Relaxed structures from a DFT study of Ru(CH3C(O)CC(CH3)O)(acac)2 adsorbed on Al-terminated RuAl(100)

They can include metastable forms and reference structures, such as a clean host or a free molecule. Learned potentials proposed many of the starting structures, and made any amorphous part.

A slab (Al72C15H20O6Ru55), relaxed in rev-vdW-DF2 with the first 72 atoms held:
168
Lattice="12.6974 0 0 0 12.6974 0 0 0 30" pbc="T T F"
Al 0 0 6
Al 4.233 0 6
Al 8.465 0 6
Al 2.116 2.116 6
Al 6.349 2.116 6
Al 10.581 2.116 6
Al 0 4.233 6
Al 4.233 4.233 6
Al 8.465 4.233 6
Al 2.116 6.349 6
Al 6.349 6.349 6
Al 10.581 6.349 6
Al 0 8.465 6
Al 4.233 8.465 6
Al 8.465 8.465 6
Al 2.116 10.581 6
Al 6.349 10.581 6
Al 10.581 10.581 6
Ru 2.116 0 7.496
Ru 6.349 0 7.496
Ru 10.581 0 7.496
Ru 0 2.116 7.496
Ru 4.233 2.116 7.496
Ru 8.465 2.116 7.496
Ru 2.116 4.233 7.496
Ru 6.349 4.233 7.496
Ru 10.581 4.233 7.496
Ru 0 6.349 7.496
Ru 4.233 6.349 7.496
Ru 8.465 6.349 7.496
Ru 2.116 8.465 7.496
Ru 6.349 8.465 7.496
Ru 10.581 8.465 7.496
Ru 0 10.581 7.496
Ru 4.233 10.581 7.496
Ru 8.465 10.581 7.496
Al 0 0 8.993
Al 4.233 0 8.993
Al 8.465 0 8.993
Al 2.116 2.116 8.993
Al 6.349 2.116 8.993
Al 10.581 2.116 8.993
Al 0 4.233 8.993
Al 4.233 4.233 8.993
Al 8.465 4.233 8.993
Al 2.116 6.349 8.993
Al 6.349 6.349 8.993
Al 10.581 6.349 8.993
Al 0 8.465 8.993
Al 4.233 8.465 8.993
Al 8.465 8.465 8.993
Al 2.116 10.581 8.993
Al 6.349 10.581 8.993
Al 10.581 10.581 8.993
Ru 2.116 0 10.489
Ru 6.349 0 10.489
Ru 10.581 0 10.489
Ru 0 2.116 10.489
Ru 4.233 2.116 10.489
Ru 8.465 2.116 10.489
Ru 2.116 4.233 10.489
Ru 6.349 4.233 10.489
Ru 10.581 4.233 10.489
Ru 0 6.349 10.489
Ru 4.233 6.349 10.489
Ru 8.465 6.349 10.489
Ru 2.116 8.465 10.489
Ru 6.349 8.465 10.489
Ru 10.581 8.465 10.489
Ru 0 10.581 10.489
Ru 4.233 10.581 10.489
Ru 8.465 10.581 10.489
Al 2.104 2.113 11.947
Al 4.248 4.237 11.93
Al 8.443 0.004 11.99
Al 12.679 0.017 11.963
Al 6.375 2.097 11.962
Al 10.591 2.127 11.982
Al 8.491 4.226 11.97
Al 12.68 4.22 11.963
Al 10.572 6.336 11.962
Al 2.114 6.366 11.955
Al 6.358 6.365 11.956
Al -0.001 8.462 11.952
Al 4.234 8.489 11.984
Al 8.441 8.47 11.971
Al 2.136 10.566 11.961
Al 6.332 10.585 11.989
Al 10.57 10.584 11.952
Al 4.261 12.659 11.994
Ru 2.112 0.001 13.43
Ru 2.119 4.232 13.429
Ru 10.578 0.022 13.517
Ru 0.015 2.126 13.538
Ru 4.246 2.097 13.45
Ru 6.362 4.235 13.489
Ru 0.004 6.33 13.49
Ru 8.465 6.349 13.544
Ru 4.224 6.363 13.48
Ru 2.125 8.462 13.513
Ru 10.57 8.463 13.518
Ru 0.003 10.591 13.486
Ru 8.45 10.604 13.535
Ru 8.493 2.101 13.553
Ru 10.63 4.212 13.584
Ru 6.293 8.464 13.588
Ru 4.213 10.57 13.629
Ru 6.33 12.696 13.613
Al 4.208 4.23 14.697
Al 0.018 8.455 14.734
Al 10.589 10.607 14.739
Al 0.009 0.001 14.849
Al 2.176 2.134 14.813
Al 6.343 2.135 14.763
Al 8.485 4.215 14.773
Al 6.318 6.328 14.77
Al 10.61 6.339 14.775
Al 8.444 8.484 14.771
Al 2.081 10.615 14.808
Al 6.333 10.583 14.828
Al 10.618 2.095 14.944
Al 0.112 4.246 14.933
Al 2.104 6.321 14.857
Al 4.114 0.047 15.003
Al 8.501 0.013 14.951
Al 4.128 8.384 15.024
O 2.439 1.853 16.609
O 0.159 0.067 16.699
Ru 0.366 2.149 16.686
O 8.769 0.047 16.759
O 10.906 2.13 16.824
O 0.698 4.315 16.763
C 2.193 6.168 16.849
O 3.736 7.991 16.826
C 3.22 0.644 16.918
H 12.468 10.235 17.341
C 1.082 11.947 17.321
C 1.616 5.03 17.43
C 2.42 12.211 17.405
H 4.942 1.836 17.513
C 2.961 7.165 17.487
C 8.539 0.564 17.913
C 4.271 1.068 17.937
C 10.215 2.468 17.9
H 11.012 4.447 18.03
C 0.418 10.804 18.032
H 2.996 11.467 17.967
H 4.885 0.206 18.234
H 6.845 12 18.258
C 9.103 1.77 18.373
H 1.155 10.118 18.47
H 2.203 3.319 18.552
C 10.783 3.6 18.698
C 2.024 4.391 18.726
H 3.806 1.49 18.848
H 12.464 11.191 18.834
C 7.673 12.445 18.83
C 2.91 7.478 18.963
H 2.931 4.84 19.144
H 2.868 8.569 19.099
H 11.74 3.295 19.155
H 8.27 11.608 19.231
H 8.713 2.131 19.325
H 3.842 7.137 19.447
H 10.098 3.922 19.491
H 1.21 4.474 19.468
H 2.057 7.012 19.468
H 7.28 0.328 19.674

A slab (Al72C15H20O6Ru55), relaxed in rev-vdW-DF2 with the first 72 atoms held:
168
Lattice="12.6974 0 0 0 12.6974 0 0 0 30" pbc="T T F"
Al 0 0 6
Al 4.233 0 6
Al 8.465 0 6
Al 2.116 2.116 6
Al 6.349 2.116 6
Al 10.581 2.116 6
Al 0 4.233 6
Al 4.233 4.233 6
Al 8.465 4.233 6
Al 2.116 6.349 6
Al 6.349 6.349 6
Al 10.581 6.349 6
Al 0 8.465 6
Al 4.233 8.465 6
Al 8.465 8.465 6
Al 2.116 10.581 6
Al 6.349 10.581 6
Al 10.581 10.581 6
Ru 2.116 0 7.496
Ru 6.349 0 7.496
Ru 10.581 0 7.496
Ru 0 2.116 7.496
Ru 4.233 2.116 7.496
Ru 8.465 2.116 7.496
Ru 2.116 4.233 7.496
Ru 6.349 4.233 7.496
Ru 10.581 4.233 7.496
Ru 0 6.349 7.496
Ru 4.233 6.349 7.496
Ru 8.465 6.349 7.496
Ru 2.116 8.465 7.496
Ru 6.349 8.465 7.496
Ru 10.581 8.465 7.496
Ru 0 10.581 7.496
Ru 4.233 10.581 7.496
Ru 8.465 10.581 7.496
Al 0 0 8.993
Al 4.233 0 8.993
Al 8.465 0 8.993
Al 2.116 2.116 8.993
Al 6.349 2.116 8.993
Al 10.581 2.116 8.993
Al 0 4.233 8.993
Al 4.233 4.233 8.993
Al 8.465 4.233 8.993
Al 2.116 6.349 8.993
Al 6.349 6.349 8.993
Al 10.581 6.349 8.993
Al 0 8.465 8.993
Al 4.233 8.465 8.993
Al 8.465 8.465 8.993
Al 2.116 10.581 8.993
Al 6.349 10.581 8.993
Al 10.581 10.581 8.993
Ru 2.116 0 10.489
Ru 6.349 0 10.489
Ru 10.581 0 10.489
Ru 0 2.116 10.489
Ru 4.233 2.116 10.489
Ru 8.465 2.116 10.489
Ru 2.116 4.233 10.489
Ru 6.349 4.233 10.489
Ru 10.581 4.233 10.489
Ru 0 6.349 10.489
Ru 4.233 6.349 10.489
Ru 8.465 6.349 10.489
Ru 2.116 8.465 10.489
Ru 6.349 8.465 10.489
Ru 10.581 8.465 10.489
Ru 0 10.581 10.489
Ru 4.233 10.581 10.489
Ru 8.465 10.581 10.489
Al 4.215 8.466 11.949
Al 4.237 0.007 11.956
Al 12.685 0.001 11.963
Al 2.126 2.107 11.951
Al 6.351 2.13 11.977
Al 10.578 2.109 11.957
Al 4.253 4.233 11.973
Al 8.459 4.205 11.97
Al 12.695 4.238 11.963
Al 6.335 6.333 11.96
Al 2.113 6.357 11.97
Al 10.611 6.36 11.956
Al 8.477 8.492 11.973
Al 12.689 8.464 11.972
Al 2.108 10.566 11.959
Al 6.361 10.604 11.958
Al 10.569 10.579 11.974
Al 8.466 12.68 11.991
Ru 8.476 6.333 13.415
Ru 6.366 0.021 13.526
Ru 0.009 2.137 13.515
Ru 4.263 2.141 13.527
Ru 8.447 2.111 13.525
Ru 2.113 4.237 13.47
Ru 10.6 4.248 13.498
Ru 0.025 6.336 13.532
Ru 4.219 6.339 13.501
Ru 6.358 8.481 13.45
Ru 4.226 10.584 13.508
Ru 12.689 10.578 13.536
Ru 2.113 12.689 13.523
Ru 6.369 4.244 13.571
Ru 2.107 8.432 13.561
Ru 10.544 8.454 13.554
Ru 8.457 10.569 13.607
Ru 10.548 12.693 13.55
Al 2.142 2.133 14.736
Al 10.566 2.143 14.74
Al 4.258 8.442 14.739
Al 4.251 0.02 14.754
Al 12.679 0.024 14.761
Al 10.563 6.337 14.806
Al 6.358 6.429 14.8
Al 12.671 8.434 14.781
Al 2.115 10.563 14.771
Al 6.332 10.584 14.767
Al 10.572 10.568 14.802
Al 6.378 2.116 14.945
Al 4.219 4.249 14.872
Al 8.526 4.235 14.881
Al 12.689 4.252 14.917
Al 8.433 0.026 15.005
Al 2.131 6.286 14.971
Al 8.406 8.35 14.965
O 6.734 6.522 16.616
O 6.068 2.372 16.741
O 0.182 4.333 16.71
O 8.648 4.436 16.72
O 8.155 0.267 16.767
Ru 6.558 4.468 16.763
O 4.454 4.655 16.759
C 2.279 5.458 16.891
C 7.872 7.434 16.867
C 1.317 4.592 17.344
C 3.602 5.437 17.39
C 9.357 5.402 17.392
C 9.041 6.732 17.402
H 6.515 9.049 17.399
H 10.724 0.648 17.494
C 8.626 1.051 17.735
H 10.94 4.007 17.834
C 7.363 8.495 17.839
C 6.645 2.659 17.938
H 4.484 7.256 18.028
H 9.71 7.356 18.007
H 8.153 9.228 18.066
C 9.96 0.628 18.292
C 7.959 2.118 18.27
H 1.63 2.673 18.255
C 10.387 4.822 18.315
C 4.141 6.304 18.471
C 1.499 3.726 18.566
H 11.106 5.585 18.643
H 9.905 12.281 18.643
H 4.719 3.196 18.791
H 7.019 8.045 18.789
H 5.023 5.846 18.943
H 10.295 1.271 19.116
H 8.425 2.586 19.139
C 5.663 2.726 19.093
H 0.591 3.76 19.188
H 2.364 4.023 19.174
H 9.88 4.413 19.206
H 3.36 6.534 19.208
H 5.442 1.703 19.448
H 6.098 3.283 19.936

A slab (Al72C15H20O6Ru55), relaxed in rev-vdW-DF2 with the first 72 atoms held:
168
Lattice="12.6974 0 0 0 12.6974 0 0 0 30" pbc="T T F"
Al 0 0 6
Al 4.233 0 6
Al 8.465 0 6
Al 2.116 2.116 6
Al 6.349 2.116 6
Al 10.581 2.116 6
Al 0 4.233 6
Al 4.233 4.233 6
Al 8.465 4.233 6
Al 2.116 6.349 6
Al 6.349 6.349 6
Al 10.581 6.349 6
Al 0 8.465 6
Al 4.233 8.465 6
Al 8.465 8.465 6
Al 2.116 10.581 6
Al 6.349 10.581 6
Al 10.581 10.581 6
Ru 2.116 0 7.496
Ru 6.349 0 7.496
Ru 10.581 0 7.496
Ru 0 2.116 7.496
Ru 4.233 2.116 7.496
Ru 8.465 2.116 7.496
Ru 2.116 4.233 7.496
Ru 6.349 4.233 7.496
Ru 10.581 4.233 7.496
Ru 0 6.349 7.496
Ru 4.233 6.349 7.496
Ru 8.465 6.349 7.496
Ru 2.116 8.465 7.496
Ru 6.349 8.465 7.496
Ru 10.581 8.465 7.496
Ru 0 10.581 7.496
Ru 4.233 10.581 7.496
Ru 8.465 10.581 7.496
Al 0 0 8.993
Al 4.233 0 8.993
Al 8.465 0 8.993
Al 2.116 2.116 8.993
Al 6.349 2.116 8.993
Al 10.581 2.116 8.993
Al 0 4.233 8.993
Al 4.233 4.233 8.993
Al 8.465 4.233 8.993
Al 2.116 6.349 8.993
Al 6.349 6.349 8.993
Al 10.581 6.349 8.993
Al 0 8.465 8.993
Al 4.233 8.465 8.993
Al 8.465 8.465 8.993
Al 2.116 10.581 8.993
Al 6.349 10.581 8.993
Al 10.581 10.581 8.993
Ru 2.116 0 10.489
Ru 6.349 0 10.489
Ru 10.581 0 10.489
Ru 0 2.116 10.489
Ru 4.233 2.116 10.489
Ru 8.465 2.116 10.489
Ru 2.116 4.233 10.489
Ru 6.349 4.233 10.489
Ru 10.581 4.233 10.489
Ru 0 6.349 10.489
Ru 4.233 6.349 10.489
Ru 8.465 6.349 10.489
Ru 2.116 8.465 10.489
Ru 6.349 8.465 10.489
Ru 10.581 8.465 10.489
Ru 0 10.581 10.489
Ru 4.233 10.581 10.489
Ru 8.465 10.581 10.489
Al 4.237 4.216 11.931
Al 0.004 0.012 11.971
Al 8.465 0.022 11.964
Al 2.103 2.086 11.955
Al 6.364 2.108 11.955
Al 10.579 2.134 11.981
Al 8.486 4.23 11.982
Al 12.658 4.214 11.98
Al 10.565 6.331 11.961
Al 2.117 6.372 11.954
Al 6.365 6.351 11.957
Al 0.028 8.489 11.971
Al 4.209 8.48 11.972
Al 8.461 8.468 11.952
Al 2.125 10.558 11.992
Al 6.338 10.588 11.961
Al 10.592 10.589 11.956
Al 4.228 12.672 11.965
Ru 2.095 4.22 13.446
Ru 4.234 6.339 13.432
Ru -0.001 6.35 13.422
Ru 6.354 0 13.529
Ru 10.579 0.017 13.521
Ru 4.233 2.101 13.498
Ru 6.363 4.238 13.48
Ru 8.464 6.341 13.512
Ru 6.324 8.462 13.493
Ru 10.593 8.465 13.491
Ru 8.466 10.594 13.526
Ru 8.464 2.171 13.593
Ru 12.692 2.158 13.576
Ru 10.563 4.252 13.624
Ru 2.133 8.445 13.611
Ru 4.219 10.534 13.586
Ru 0.031 10.579 13.554
Ru 2.118 12.66 13.551
Al 2.126 2.125 14.749
Al 4.23 4.254 14.698
Al 8.453 8.446 14.729
Al 10.604 10.577 14.749
Al 8.465 0.023 14.777
Al 12.694 0.008 14.773
Al 6.329 2.144 14.77
Al 10.585 2.135 14.823
Al 2.128 6.276 14.825
Al 10.617 6.382 14.813
Al 6.342 10.556 14.777
Al 4.241 12.675 14.765
Al 6.322 6.36 14.852
Al 12.693 8.435 14.853
Al 0.031 4.349 14.983
Al 8.382 4.339 15.021
Al 4.251 8.342 14.952
Al 2.132 10.527 14.987
O 1.813 5.97 16.604
O 0.004 8.277 16.704
O 7.994 4.747 16.819
C 6.167 6.286 16.843
O 4.284 7.759 16.785
Ru 2.071 8.054 16.751
C 0.601 5.204 16.908
O 2.219 10.143 16.889
H 1.547 0.016 17.288
C 11.87 7.333 17.28
H 10.175 8.67 17.325
C 12.153 5.997 17.365
C 5.026 6.845 17.436
H 1.794 3.492 17.509
C 7.175 5.528 17.48
H 3.277 12.525 17.576
C 0.991 4.129 17.919
H 11.399 5.411 17.903
C 10.72 7.98 17.994
C 2.119 10.78 18.041
C 2.281 12.266 17.981
H 0.131 3.481 18.151
H 10.013 7.234 18.379
H 3.389 6.067 18.55
C 4.423 6.396 18.73
O 1.782 7.811 18.765
H 11.098 8.585 18.837
H 1.361 4.574 18.862
H 2.17 0.026 18.97
C 7.514 5.598 18.95
H 8.607 5.602 19.068
H 4.988 5.577 19.182
C 1.886 10.16 19.263
H 7.085 6.476 19.446
H 4.364 7.24 19.439
H 7.149 4.689 19.459
C 1.699 8.789 19.576
H 1.817 10.842 20.11
H 0.425 7.843 21.014
C 1.373 8.403 20.999
H 2.149 7.725 21.386
H 1.29 9.271 21.663
